Relaxed structures from a DFT study of RuO4 adsorbed on Si(111), with one CH3 on each top Si atom

They can include metastable forms and reference structures, such as a clean host or a free molecule. Learned potentials proposed many of the starting structures, and made any amorphous part.

A slab (C9H36O4RuSi54), relaxed in r2SCAN+rVV10 with the first 27 atoms held:
104
Lattice="11.531 0 0 -5.7655 9.9862 0 0 0 28" pbc="T T F"
H 1.919 1.111 5
H 5.762 1.111 5
H 9.606 1.111 5
H -0.003 4.44 5
H 3.841 4.44 5
H 7.684 4.44 5
H -1.925 7.769 5
H 1.919 7.769 5
H 5.762 7.769 5
Si 1.922 1.11 6.495
Si 5.766 1.11 6.495
Si 9.609 1.11 6.495
Si 0 4.438 6.495
Si 3.844 4.438 6.495
Si 7.687 4.438 6.495
Si -1.922 7.767 6.495
Si 1.922 7.767 6.495
Si 5.766 7.767 6.495
Si 0 0 7.28
Si 3.844 0 7.28
Si 7.687 0 7.28
Si -1.922 3.329 7.28
Si 1.922 3.329 7.28
Si 5.766 3.329 7.28
Si -3.844 6.657 7.28
Si 0 6.657 7.28
Si 3.844 6.657 7.28
Si 0.002 0 9.627
Si -1.92 3.328 9.628
Si 1.924 3.326 9.628
Si 5.768 3.328 9.628
Si -3.841 6.657 9.628
Si 0.002 6.656 9.628
Si 3.846 6.656 9.628
Si -1.921 9.985 9.627
Si 1.923 9.985 9.628
Si -0.001 2.22 10.421
Si 3.844 2.218 10.419
Si 7.687 2.219 10.42
Si -1.922 5.548 10.42
Si 1.921 5.546 10.418
Si 5.766 5.549 10.418
Si -3.845 8.878 10.419
Si -0.001 8.877 10.418
Si 3.844 8.877 10.417
Si 0.003 2.219 12.77
Si 3.848 2.216 12.767
Si 7.691 2.217 12.769
Si -1.917 5.547 12.768
Si 1.926 5.543 12.765
Si 5.77 5.546 12.765
Si -3.842 8.875 12.767
Si 0.002 8.873 12.764
Si 3.847 8.874 12.764
Si 1.923 1.11 13.565
Si 5.767 1.106 13.565
Si 9.61 1.108 13.565
Si 0.001 4.44 13.569
Si 3.847 4.437 13.562
Si 7.689 4.439 13.564
Si -1.923 7.768 13.564
Si 1.923 7.765 13.554
Si 5.764 7.766 13.565
C 1.922 1.113 15.467
C 5.771 1.102 15.467
C 9.61 1.103 15.467
C -0.003 4.447 15.469
C 3.857 4.431 15.459
C 7.692 4.44 15.466
C -1.93 7.773 15.462
C 1.923 7.755 15.452
C 5.762 7.765 15.467
H 4.468 3.613 15.846
H 2.512 6.92 15.836
H 0.908 7.652 15.842
H 2.53 0.297 15.861
H 6.367 0.275 15.857
H 10.213 0.282 15.858
H 0.91 0.997 15.858
H 4.758 0.999 15.861
H 8.599 0.987 15.86
H 2.325 2.05 15.858
H 6.188 2.031 15.859
H 10.018 2.035 15.861
H 8.29 3.615 15.856
H 0.627 3.651 15.871
H -1.012 4.308 15.86
H 2.852 4.315 15.865
H 6.68 4.336 15.86
H 0.374 5.393 15.86
H 4.26 5.364 15.857
H 8.111 5.368 15.857
H 6.366 6.945 15.858
H -1.331 6.958 15.87
H -2.945 7.666 15.851
H 4.75 7.652 15.861
H -1.52 8.704 15.856
H 2.344 8.674 15.862
H 6.171 8.697 15.859
O 2.075 5.2 18.092
O -0.152 6.827 18.111
O 2.336 7.886 18.721
Ru 1.34 6.523 18.863
O 1.097 6.17 20.497

A slab (C9H36O4RuSi54), relaxed in r2SCAN+rVV10 with the first 27 atoms held:
104
Lattice="11.531 0 0 -5.7655 9.9862 0 0 0 28" pbc="T T F"
H 1.919 1.111 5
H 5.762 1.111 5
H 9.606 1.111 5
H -0.003 4.44 5
H 3.841 4.44 5
H 7.684 4.44 5
H -1.925 7.769 5
H 1.919 7.769 5
H 5.762 7.769 5
Si 1.922 1.11 6.495
Si 5.766 1.11 6.495
Si 9.609 1.11 6.495
Si 0 4.438 6.495
Si 3.844 4.438 6.495
Si 7.687 4.438 6.495
Si -1.922 7.767 6.495
Si 1.922 7.767 6.495
Si 5.766 7.767 6.495
Si 0 0 7.28
Si 3.844 0 7.28
Si 7.687 0 7.28
Si -1.922 3.329 7.28
Si 1.922 3.329 7.28
Si 5.766 3.329 7.28
Si -3.844 6.657 7.28
Si 0 6.657 7.28
Si 3.844 6.657 7.28
Si 7.689 -0.001 9.629
Si -1.921 3.328 9.628
Si 1.923 3.327 9.628
Si 5.767 3.327 9.628
Si -3.84 6.656 9.627
Si 0.002 6.658 9.628
Si 3.846 6.657 9.628
Si -5.764 9.985 9.628
Si -1.92 9.984 9.628
Si -0.002 2.22 10.418
Si 3.843 2.217 10.417
Si 7.686 2.22 10.421
Si -1.921 5.549 10.419
Si 1.921 5.549 10.417
Si 5.767 5.549 10.416
Si -3.845 8.876 10.419
Si 0 8.878 10.422
Si 3.843 8.877 10.42
Si 0.002 2.217 12.766
Si 3.845 2.215 12.764
Si 7.688 2.218 12.769
Si -1.917 5.547 12.767
Si 1.923 5.548 12.764
Si 5.771 5.546 12.762
Si -3.841 8.874 12.766
Si 0.004 8.879 12.771
Si 3.847 8.874 12.769
Si 3.844 4.439 13.548
Si 1.92 1.108 13.562
Si 5.763 1.113 13.573
Si 9.607 1.11 13.565
Si 0.002 4.437 13.565
Si 7.69 4.44 13.563
Si -1.921 7.768 13.564
Si 1.922 7.766 13.566
Si 5.766 7.764 13.565
C 3.865 4.421 15.444
C 1.91 1.102 15.459
C 5.764 1.115 15.475
C 9.607 1.11 15.467
C 0.013 4.438 15.466
C 7.704 4.447 15.461
C -1.92 7.772 15.466
C 1.926 7.762 15.468
C 5.767 7.757 15.466
H 0.897 0.981 15.846
H 4.499 3.608 15.801
H 8.114 5.382 15.846
H 2.518 0.289 15.858
H 6.353 0.284 15.866
H 10.202 0.283 15.859
H 4.752 1.024 15.873
H 8.593 1.009 15.858
H 2.312 2.031 15.866
H 6.19 2.039 15.872
H 10.025 2.038 15.859
H 0.618 3.618 15.855
H 8.312 3.631 15.854
H -0.997 4.328 15.865
H 2.866 4.272 15.858
H 6.701 4.33 15.873
H 0.426 5.37 15.856
H 4.258 5.353 15.854
H 2.525 6.939 15.861
H 6.369 6.933 15.855
H -1.31 6.958 15.859
H 4.755 7.642 15.859
H -2.931 7.653 15.859
H 0.914 7.655 15.861
H -1.519 8.71 15.855
H 2.339 8.693 15.86
H 6.176 8.687 15.862
O 3.589 2.085 18.082
O 5.976 3.471 18.124
O 3.607 4.787 18.707
Ru 4.451 3.326 18.858
O 4.637 2.953 20.494

A slab (C9H36O4RuSi54), relaxed in r2SCAN+rVV10 with the first 27 atoms held:
104
Lattice="11.531 0 0 -5.7655 9.9862 0 0 0 28" pbc="T T F"
H 1.919 1.111 5
H 5.762 1.111 5
H 9.606 1.111 5
H -0.003 4.44 5
H 3.841 4.44 5
H 7.684 4.44 5
H -1.925 7.769 5
H 1.919 7.769 5
H 5.762 7.769 5
Si 1.922 1.11 6.495
Si 5.766 1.11 6.495
Si 9.609 1.11 6.495
Si 0 4.438 6.495
Si 3.844 4.438 6.495
Si 7.687 4.438 6.495
Si -1.922 7.767 6.495
Si 1.922 7.767 6.495
Si 5.766 7.767 6.495
Si 0 0 7.28
Si 3.844 0 7.28
Si 7.687 0 7.28
Si -1.922 3.329 7.28
Si 1.922 3.329 7.28
Si 5.766 3.329 7.28
Si -3.844 6.657 7.28
Si 0 6.657 7.28
Si 3.844 6.657 7.28
Si -0.003 0.013 9.626
Si 7.661 0.031 9.625
Si -1.908 3.323 9.627
Si 1.913 3.321 9.627
Si 5.741 3.315 9.632
Si -3.819 6.642 9.632
Si 0.037 6.663 9.629
Si 3.838 6.686 9.633
Si -1.932 9.952 9.626
Si 3.814 2.184 10.392
Si 7.682 2.26 10.42
Si -1.875 5.536 10.394
Si 1.959 5.532 10.426
Si 5.761 5.55 10.394
Si -3.872 8.851 10.411
Si 0.002 8.876 10.436
Si 3.825 8.923 10.388
Si 0.003 2.219 10.457
Si 3.685 1.994 12.71
Si -1.637 5.515 12.711
Si 5.781 5.542 12.746
Si -3.898 8.708 12.747
Si 3.716 9.143 12.702
Si 0.007 2.221 12.826
Si 7.574 2.356 12.76
Si 2.102 5.583 12.767
Si 0.002 8.874 12.792
Si 1.838 0.901 13.546
Si 9.483 1.296 13.549
Si 5.714 1.121 13.557
Si 0.227 4.462 13.555
O 5.018 6.713 13.636
Si -1.904 7.71 13.556
Si 1.964 7.809 13.567
O 5.144 4.308 13.653
O 7.146 5.616 13.663
Si 3.489 4.018 13.814
Si 8.23 4.342 13.803
Si 5.574 8.3 13.772
C 2.053 0.848 15.439
C 9.361 1.125 15.444
C 5.768 1.169 15.45
C 0.117 4.649 15.448
Ru 5.615 5.578 15.404
C -1.976 7.727 15.448
C 1.978 7.736 15.459
C 3.095 3.806 15.633
C 8.516 4.125 15.643
C 5.604 8.671 15.605
H 9.295 0.08 15.728
H 2.997 1.299 15.725
H -0.761 5.225 15.719
H 6.642 0.631 15.816
H 8.476 1.632 15.813
H 5.831 2.205 15.797
H 2.164 3.272 15.79
H 0.992 5.164 15.833
H 2.821 7.136 15.817
H -2.92 7.293 15.791
H 1.057 7.279 15.82
H -1.913 8.748 15.822
H 5.64 9.732 15.823
H -3.717 9.807 15.788
H 4.891 0.706 15.898
H 9.421 3.579 15.884
H -1.156 7.167 15.895
H 2.045 8.726 15.908
H 1.261 1.379 15.968
H 10.224 1.552 15.957
H 0.05 3.687 15.958
H 3.902 3.236 16.095
H 7.662 3.625 16.1
H -2.956 5.119 16.088
H 4.708 8.25 16.062
H 6.453 8.178 16.079
H 3.052 4.762 16.152
O 5.012 5.902 16.957

A slab (C9H36O4RuSi54), relaxed in r2SCAN+rVV10 with the first 27 atoms held:
104
Lattice="11.531 0 0 -5.7655 9.9862 0 0 0 28" pbc="T T F"
H 1.919 1.111 5
H 5.762 1.111 5
H 9.606 1.111 5
H -0.003 4.44 5
H 3.841 4.44 5
H 7.684 4.44 5
H -1.925 7.769 5
H 1.919 7.769 5
H 5.762 7.769 5
Si 1.922 1.11 6.495
Si 5.766 1.11 6.495
Si 9.609 1.11 6.495
Si 0 4.438 6.495
Si 3.844 4.438 6.495
Si 7.687 4.438 6.495
Si -1.922 7.767 6.495
Si 1.922 7.767 6.495
Si 5.766 7.767 6.495
Si 0 0 7.28
Si 3.844 0 7.28
Si 7.687 0 7.28
Si -1.922 3.329 7.28
Si 1.922 3.329 7.28
Si 5.766 3.329 7.28
Si -3.844 6.657 7.28
Si 0 6.657 7.28
Si 3.844 6.657 7.28
Si 0.001 0.007 9.628
Si 7.673 0.026 9.632
Si -1.915 3.33 9.626
Si 1.916 3.331 9.625
Si 5.742 3.293 9.627
Si -3.82 6.634 9.636
Si 0.023 6.662 9.625
Si 3.842 6.695 9.627
Si -1.944 9.955 9.632
Si 5.753 5.526 10.335
Si 0.002 2.222 10.422
Si 3.804 2.187 10.415
Si 7.689 2.253 10.437
Si -1.874 5.535 10.425
Si 1.953 5.549 10.411
Si -3.874 8.844 10.434
Si -0.002 8.877 10.417
Si 3.836 8.927 10.423
Si 3.656 1.968 12.748
Si 5.781 5.545 12.65
Si 0.011 2.234 12.775
Si 7.589 2.378 12.789
Si -1.588 5.519 12.753
Si 2.119 5.606 12.75
Si -3.916 8.703 12.781
Si -0.003 8.876 12.764
Si 3.728 9.183 12.753
O 7.24 5.74 13.298
O 4.891 6.701 13.326
O 5.24 4.203 13.445
Si 5.716 1.114 13.526
Si 1.789 0.903 13.559
Si 9.512 1.342 13.569
Si 0.277 4.441 13.554
Si -1.894 7.72 13.562
Si 1.96 7.843 13.557
Si 3.568 4.064 13.719
Si 5.547 8.171 13.747
Si 8.16 4.432 13.752
C 5.675 1.094 15.415
C 1.899 1.005 15.461
C 9.572 1.193 15.471
C 0.186 4.514 15.459
C -1.918 7.7 15.463
C 1.935 7.88 15.456
Ru 5.893 4.092 15.596
C 3.484 4.305 15.592
C 8.237 4.285 15.618
C 5.699 8.143 15.608
H 9.977 0.225 15.763
H 6.445 0.436 15.821
H 4.704 0.753 15.777
H 2.51 1.852 15.769
H 9.06 3.604 15.842
H -0.829 4.723 15.791
H 0.828 5.306 15.845
H -2.913 7.438 15.83
H 0.948 7.624 15.845
H 2.189 8.877 15.817
H 2.353 0.102 15.871
H 0.913 1.118 15.915
H 8.577 1.29 15.909
H 10.209 1.959 15.916
H 5.846 2.082 15.926
H 0.497 3.573 15.917
H 3.531 5.356 15.878
H -1.211 6.97 15.857
H 2.66 7.186 15.883
H 6.311 7.281 15.892
H -1.651 8.675 15.874
H 2.559 3.899 15.999
H 6.136 9.039 16.041
H 8.402 5.232 16.132
H 4.722 7.978 16.066
H 4.203 3.708 16.26
H 7.479 3.682 16.276
O 5.948 5.308 16.834

A slab (C9H36O4RuSi54), relaxed in r2SCAN+rVV10 with the first 27 atoms held:
104
Lattice="11.531 0 0 -5.7655 9.9862 0 0 0 28" pbc="T T F"
H 1.919 1.111 5
H 5.762 1.111 5
H 9.606 1.111 5
H -0.003 4.44 5
H 3.841 4.44 5
H 7.684 4.44 5
H -1.925 7.769 5
H 1.919 7.769 5
H 5.762 7.769 5
Si 1.922 1.11 6.495
Si 5.766 1.11 6.495
Si 9.609 1.11 6.495
Si 0 4.438 6.495
Si 3.844 4.438 6.495
Si 7.687 4.438 6.495
Si -1.922 7.767 6.495
Si 1.922 7.767 6.495
Si 5.766 7.767 6.495
Si 0 0 7.28
Si 3.844 0 7.28
Si 7.687 0 7.28
Si -1.922 3.329 7.28
Si 1.922 3.329 7.28
Si 5.766 3.329 7.28
Si -3.844 6.657 7.28
Si 0 6.657 7.28
Si 3.844 6.657 7.28
Si 7.672 0.026 9.617
Si 11.527 0.002 9.629
Si 1.905 3.318 9.624
Si 5.737 3.318 9.642
Si 9.601 3.334 9.633
Si -3.77 6.672 9.612
Si 0.045 6.658 9.628
Si 3.886 6.662 9.649
Si -1.94 9.97 9.626
Si -0.019 2.217 10.422
Si 3.795 2.187 10.429
Si 7.667 2.248 10.431
Si -1.869 5.545 10.432
Si 1.966 5.531 10.411
Si 5.87 5.555 10.369
Si -3.863 8.861 10.447
Si 0.001 8.883 10.393
Si 3.824 8.905 10.386
Si 5.76 5.516 12.704
Si 2 5.553 12.747
Si -0.037 8.874 12.728
Si 3.64 9.156 12.693
Si 3.56 1.899 12.75
Si -0.071 2.212 12.772
Si 7.501 2.344 12.779
Si -1.731 5.542 12.786
Si -3.973 8.663 12.8
O 5.042 4.137 13.081
O 4.789 6.687 13.218
Si 9.434 1.295 13.548
Si 1.897 7.79 13.53
Si 1.686 0.862 13.577
Si 5.633 1.095 13.556
Si 0.141 4.426 13.557
Si -1.913 7.755 13.598
Si 3.492 4.009 13.664
Si 5.453 8.147 13.691
Si 8.128 4.331 13.835
O 6.954 5.565 13.881
C 9.524 1.011 15.432
C 1.943 7.734 15.427
C 1.776 0.992 15.47
C 5.647 1.131 15.455
C 3.558 4.195 15.525
C 0.135 4.486 15.464
C -1.567 7.939 15.466
C 5.563 8.025 15.545
H 9.888 0.004 15.628
H -0.674 8.545 15.603
C 8.333 3.971 15.664
H 2.245 1.929 15.769
H 5.852 2.141 15.81
H -0.838 4.777 15.849
H 0.862 5.212 15.824
H 3.888 5.206 15.778
H 2.739 7.067 15.76
H 1.008 7.347 15.828
H 2.362 0.175 15.892
H 6.412 0.471 15.866
H 4.682 0.825 15.862
H 0.783 0.95 15.917
H 8.547 1.121 15.902
H 10.211 1.702 15.923
H 9.156 3.304 15.886
H 0.388 3.516 15.896
Ru 6.491 6.247 15.886
H -3.627 6.922 15.9
H -1.399 6.973 15.943
H 4.535 7.896 15.901
H 2.119 8.717 15.864
H 4.284 3.509 15.962
H 2.603 4.035 16.018
H -2.387 8.419 15.994
H 7.424 3.512 16.06
H 6.029 8.853 16.077
H 8.512 4.898 16.218
O 5.991 5.487 17.29

A slab (C9H36O4RuSi54), relaxed in r2SCAN+rVV10 with the first 27 atoms held:
104
Lattice="11.531 0 0 -5.7655 9.9862 0 0 0 28" pbc="T T F"
H 1.919 1.111 5
H 5.762 1.111 5
H 9.606 1.111 5
H -0.003 4.44 5
H 3.841 4.44 5
H 7.684 4.44 5
H -1.925 7.769 5
H 1.919 7.769 5
H 5.762 7.769 5
Si 1.922 1.11 6.495
Si 5.766 1.11 6.495
Si 9.609 1.11 6.495
Si 0 4.438 6.495
Si 3.844 4.438 6.495
Si 7.687 4.438 6.495
Si -1.922 7.767 6.495
Si 1.922 7.767 6.495
Si 5.766 7.767 6.495
Si 0 0 7.28
Si 3.844 0 7.28
Si 7.687 0 7.28
Si -1.922 3.329 7.28
Si 1.922 3.329 7.28
Si 5.766 3.329 7.28
Si -3.844 6.657 7.28
Si 0 6.657 7.28
Si 3.844 6.657 7.28
Si -1.92 3.328 9.628
Si 1.924 3.328 9.628
Si 5.767 3.327 9.628
Si -3.842 6.658 9.627
Si 0.002 6.656 9.628
Si 3.846 6.656 9.628
Si -5.762 9.984 9.628
Si -1.921 9.984 9.627
Si 1.924 9.985 9.628
Si 0 2.219 10.419
Si 3.842 2.218 10.419
Si 7.687 2.22 10.42
Si -1.923 5.55 10.419
Si 1.921 5.548 10.42
Si 5.766 5.549 10.419
Si -3.844 8.877 10.425
Si -0.002 8.877 10.419
Si 3.845 8.877 10.419
Si 0.005 2.215 12.766
Si 3.847 2.216 12.765
Si 7.691 2.216 12.768
Si -1.918 5.546 12.765
Si 1.926 5.545 12.767
Si 5.77 5.547 12.766
Si -3.84 8.874 12.775
Si 0.002 8.873 12.766
Si 3.849 8.873 12.766
Si 1.922 1.111 13.572
Si 5.765 1.108 13.564
Si 9.611 1.108 13.565
Si -0.001 4.436 13.56
Si 3.847 4.437 13.56
Si 7.688 4.439 13.564
Si -1.92 7.765 13.572
Si 1.922 7.768 13.56
Si 5.764 7.765 13.572
C 1.916 1.114 15.472
C 5.765 1.11 15.466
C 9.612 1.107 15.466
C -0.015 4.44 15.455
C 3.853 4.422 15.454
C 7.692 4.44 15.466
C -1.912 7.771 15.472
C 1.933 7.781 15.455
C 5.767 7.757 15.472
H 4.481 3.617 15.84
H -1.025 4.299 15.843
H 2.848 4.265 15.849
H 0.353 5.389 15.847
H 2.571 6.989 15.849
H 2.318 8.727 15.84
H 2.527 0.301 15.867
H 6.353 0.28 15.86
H 10.2 0.275 15.857
H 0.903 0.986 15.859
H 4.751 1.018 15.858
H 8.598 1.011 15.858
H 6.19 2.037 15.856
H 10.039 2.031 15.859
H 2.305 2.051 15.875
H 0.614 3.649 15.866
H 8.282 3.61 15.857
H 6.679 4.348 15.861
H 4.225 5.362 15.864
H 8.12 5.365 15.856
H 6.387 6.945 15.857
H -1.295 6.966 15.875
H 0.934 7.635 15.866
H 4.763 7.624 15.877
H -2.921 7.65 15.868
H -1.515 8.713 15.856
H 6.166 8.694 15.866
O 1.925 3.948 18.16
O 3.347 6.304 18.15
O 0.575 6.375 18.162
Ru 1.943 5.546 18.74
O 1.919 5.563 20.429

A slab (C9H36O4RuSi54, net moment 0.7 μB), relaxed in r2SCAN+rVV10 with the first 27 atoms held:
104
Lattice="11.531 0 0 -5.7655 9.9862 0 0 0 28" pbc="T T F"
H 1.919 1.111 5
H 5.762 1.111 5
H 9.606 1.111 5
H -0.003 4.44 5
H 3.841 4.44 5
H 7.684 4.44 5
H -1.925 7.769 5
H 1.919 7.769 5
H 5.762 7.769 5
Si 1.922 1.11 6.495
Si 5.766 1.11 6.495
Si 9.609 1.11 6.495
Si 0 4.438 6.495
Si 3.844 4.438 6.495
Si 7.687 4.438 6.495
Si -1.922 7.767 6.495
Si 1.922 7.767 6.495
Si 5.766 7.767 6.495
Si 0 0 7.28
Si 3.844 0 7.28
Si 7.687 0 7.28
Si -1.922 3.329 7.28
Si 1.922 3.329 7.28
Si 5.766 3.329 7.28
Si -3.844 6.657 7.28
Si 0 6.657 7.28
Si 3.844 6.657 7.28
Si 0.002 0 9.628
Si 7.689 0 9.628
Si -1.92 3.328 9.629
Si 1.923 3.327 9.628
Si 5.768 3.327 9.628
Si -3.841 6.656 9.628
Si 0.001 6.655 9.628
Si 3.846 6.656 9.628
Si -1.92 9.985 9.626
Si -0.001 2.22 10.423
Si 3.843 2.219 10.418
Si 7.687 2.22 10.423
Si -1.923 5.548 10.423
Si 1.921 5.548 10.419
Si 5.766 5.548 10.419
Si -3.844 8.878 10.418
Si -0.001 8.877 10.418
Si 3.842 8.878 10.418
Si 0.002 2.218 12.772
Si 3.847 2.216 12.765
Si 7.693 2.217 12.773
Si -1.919 5.543 12.773
Si 1.925 5.546 12.765
Si 5.769 5.545 12.765
Si -3.84 8.874 12.765
Si 0.003 8.874 12.765
Si 3.848 8.874 12.765
Si 1.922 1.109 13.564
Si 5.766 1.109 13.564
Si 9.61 1.105 13.572
Si 0.003 4.44 13.573
Si 3.843 4.436 13.56
Si 7.684 4.439 13.573
Si -1.922 7.766 13.565
Si 1.921 7.768 13.56
Si 5.767 7.766 13.561
C 1.926 1.113 15.466
C 5.769 1.107 15.466
C 9.609 1.101 15.473
C 0.011 4.441 15.474
C 3.855 4.436 15.456
C 7.682 4.445 15.474
C -1.924 7.767 15.466
C 1.916 7.761 15.457
C 5.765 7.778 15.457
H 4.439 3.602 15.849
H 4.304 5.354 15.84
H 2.488 6.916 15.843
H 0.902 7.674 15.85
H 4.747 7.712 15.846
H 6.201 8.699 15.848
H 2.529 0.294 15.859
H 6.375 0.287 15.856
H 10.197 0.272 15.871
H 0.915 1.001 15.86
H 4.758 0.995 15.86
H 8.595 1 15.865
H 2.335 2.047 15.854
H 6.177 2.04 15.857
H 10.028 2.028 15.866
H 0.606 3.613 15.863
H 8.277 3.62 15.868
H -1.001 4.34 15.87
H 2.848 4.365 15.867
H 6.671 4.351 15.873
H 0.436 5.364 15.871
H 8.103 5.374 15.862
H -1.32 6.948 15.859
H 6.329 6.939 15.868
H -2.936 7.655 15.857
H -1.514 8.7 15.858
H 2.357 8.671 15.865
O 2.468 5.809 18.183
O 5.228 5.873 18.189
O 3.765 8.239 18.19
Ru 3.828 6.642 18.77
O 3.859 6.652 20.459

A slab (C9H36Si54), relaxed in r2SCAN+rVV10 with the first 27 atoms held:
99
Lattice="11.531 0 0 -5.7655 9.9862 0 0 0 28" pbc="T T F"
H 1.919 1.111 5
H 5.762 1.111 5
H 9.606 1.111 5
H -0.003 4.44 5
H 3.841 4.44 5
H 7.684 4.44 5
H -1.925 7.769 5
H 1.919 7.769 5
H 5.762 7.769 5
Si 1.922 1.11 6.495
Si 5.766 1.11 6.495
Si 9.609 1.11 6.495
Si 0 4.438 6.495
Si 3.844 4.438 6.495
Si 7.687 4.438 6.495
Si -1.922 7.767 6.495
Si 1.922 7.767 6.495
Si 5.766 7.767 6.495
Si 0 0 7.28
Si 3.844 0 7.28
Si 7.687 0 7.28
Si -1.922 3.329 7.28
Si 1.922 3.329 7.28
Si 5.766 3.329 7.28
Si -3.844 6.657 7.28
Si 0 6.657 7.28
Si 3.844 6.657 7.28
Si 0.002 0 9.629
Si 3.846 0 9.629
Si 7.689 0 9.629
Si -1.92 3.329 9.629
Si 1.924 3.329 9.629
Si 5.768 3.329 9.629
Si -3.842 6.658 9.629
Si 0.002 6.658 9.629
Si 3.846 6.658 9.629
Si 0.003 2.219 10.414
Si 3.847 2.219 10.414
Si 7.691 2.219 10.414
Si -1.919 5.548 10.414
Si 1.925 5.548 10.414
Si 5.768 5.548 10.414
Si -3.841 8.877 10.414
Si 0.003 8.877 10.414
Si 3.847 8.877 10.414
Si 0.004 2.218 12.764
Si 3.848 2.218 12.764
Si 7.692 2.218 12.764
Si -1.917 5.547 12.764
Si 1.926 5.547 12.764
Si 5.77 5.547 12.764
Si -3.839 8.876 12.764
Si 0.005 8.876 12.764
Si 3.848 8.875 12.764
Si 1.927 1.108 13.554
Si 5.771 1.108 13.555
Si 9.615 1.108 13.554
Si 0.005 4.437 13.554
Si 3.849 4.437 13.554
Si 7.693 4.437 13.555
Si -1.916 7.766 13.554
Si 1.927 7.766 13.555
Si 5.771 7.766 13.555
C 1.935 1.11 15.461
C 5.779 1.11 15.461
C 9.623 1.109 15.461
C 0.012 4.438 15.461
C 3.856 4.438 15.46
C 7.701 4.438 15.461
C -1.909 7.767 15.46
C 1.935 7.766 15.461
C 5.78 7.766 15.461
H 2.542 0.29 15.848
H 6.384 0.289 15.848
H 10.236 0.293 15.848
H 2.347 2.044 15.848
H 6.191 2.043 15.848
H 10.026 2.046 15.849
H 0.618 3.616 15.848
H 4.468 3.622 15.848
H 8.305 3.616 15.848
H 0.424 5.371 15.849
H 4.26 5.374 15.848
H 8.114 5.371 15.849
H 2.541 6.946 15.848
H 6.386 6.945 15.848
H -1.296 6.951 15.848
H -1.505 8.704 15.848
H 2.346 8.7 15.849
H 6.192 8.699 15.849
H 0.925 0.998 15.857
H 4.768 0.998 15.857
H 8.613 0.988 15.857
H -0.999 4.326 15.856
H 2.846 4.318 15.856
H 6.69 4.328 15.857
H -2.918 7.646 15.857
H 0.925 7.654 15.857
H 4.769 7.654 15.858
